Relaxed point defects in TiSi2N4 (P-3m1)

Each is one defect in a periodic cell, named by the atoms that it adds and removes. Nearby atoms may have rearranged, and its site needn't be the most stable one. Unless it was free, the lattice is the bulk crystal's, which may come from another functional.

One N vacancy (N47Si24Ti12), relaxed in r2SCAN:
83
Lattice="8.8045 5.0833 0 -8.8045 5.0833 0 11.7393 20.333 9.7916" pbc="T T T"
Ti -5.889 5.095 0.004
Ti -2.961 5.104 0.003
Ti 0 5.06 0.004
Ti 2.961 5.104 0.004
Ti 5.89 5.094 0.004
Ti -4.371 7.637 0.003
Ti -1.472 7.591 0.003
Ti 1.472 7.592 0.004
Ti 4.371 7.637 0.004
N -1.463 4.206 1.115
N 1.464 4.206 1.115
N 4.412 4.242 1.127
N -5.898 6.789 1.115
N -2.935 6.778 1.136
N 0 6.766 1.127
N 2.935 6.778 1.136
N 5.898 6.79 1.115
N -1.443 9.338 1.115
N 1.443 9.338 1.115
N 4.393 9.325 1.127
Si 0 11.861 2.681
Si 2.935 6.778 2.879
Si -1.46 9.325 2.853
Si 1.46 9.325 2.853
Si 4.398 9.322 2.864
Si 7.338 9.31 2.853
Si -2.927 11.865 2.853
Si 2.926 11.865 2.853
Si 5.87 11.861 2.879
Si 8.804 11.856 2.864
Si 1.467 14.394 2.853
Si 4.407 14.405 2.864
N 2.928 8.476 3.349
N 5.866 8.474 3.347
N -1.453 11.022 3.314
N 1.453 11.022 3.314
N 4.395 11.018 3.349
N 7.337 11.006 3.349
N 10.272 11.006 3.349
N 0 13.539 3.314
N 2.939 13.558 3.347
N 5.877 13.559 3.349
N 8.804 13.551 3.347
N 4.409 16.101 3.349
N 7.338 14.402 6.433
N 2.935 16.944 6.433
N 5.868 16.94 6.436
N 8.804 16.944 6.437
N 11.739 16.945 6.433
N 1.471 19.487 6.436
N 4.399 19.487 6.436
N 7.336 19.485 6.433
N 10.269 19.489 6.436
N 13.209 19.489 6.436
N 5.87 22.027 6.432
N 8.806 22.024 6.436
Si 7.34 16.097 6.925
Si 10.27 16.1 6.925
Si 2.935 18.635 6.931
Si 5.869 18.638 6.9
Si 8.803 18.636 6.925
Si 11.739 18.64 6.9
Si 14.676 18.637 6.926
Si 4.403 21.183 6.926
Si 7.335 21.179 6.926
Si 10.275 21.182 6.931
Si 13.204 21.182 6.931
Si 8.806 23.721 6.9
N 2.935 23.735 8.648
N 8.816 23.715 8.648
N 14.662 23.715 8.648
N 7.33 21.175 8.661
N 10.286 21.189 8.674
N 13.192 21.189 8.674
N 5.878 23.718 8.661
N 11.739 23.705 8.674
N 17.6 23.719 8.661
N 7.344 26.257 8.661
N 10.274 26.272 8.661
N 13.206 26.273 8.661
Ti 11.739 20.239 9.721
Ti 10.191 22.922 9.721
Ti 13.288 22.922 9.721
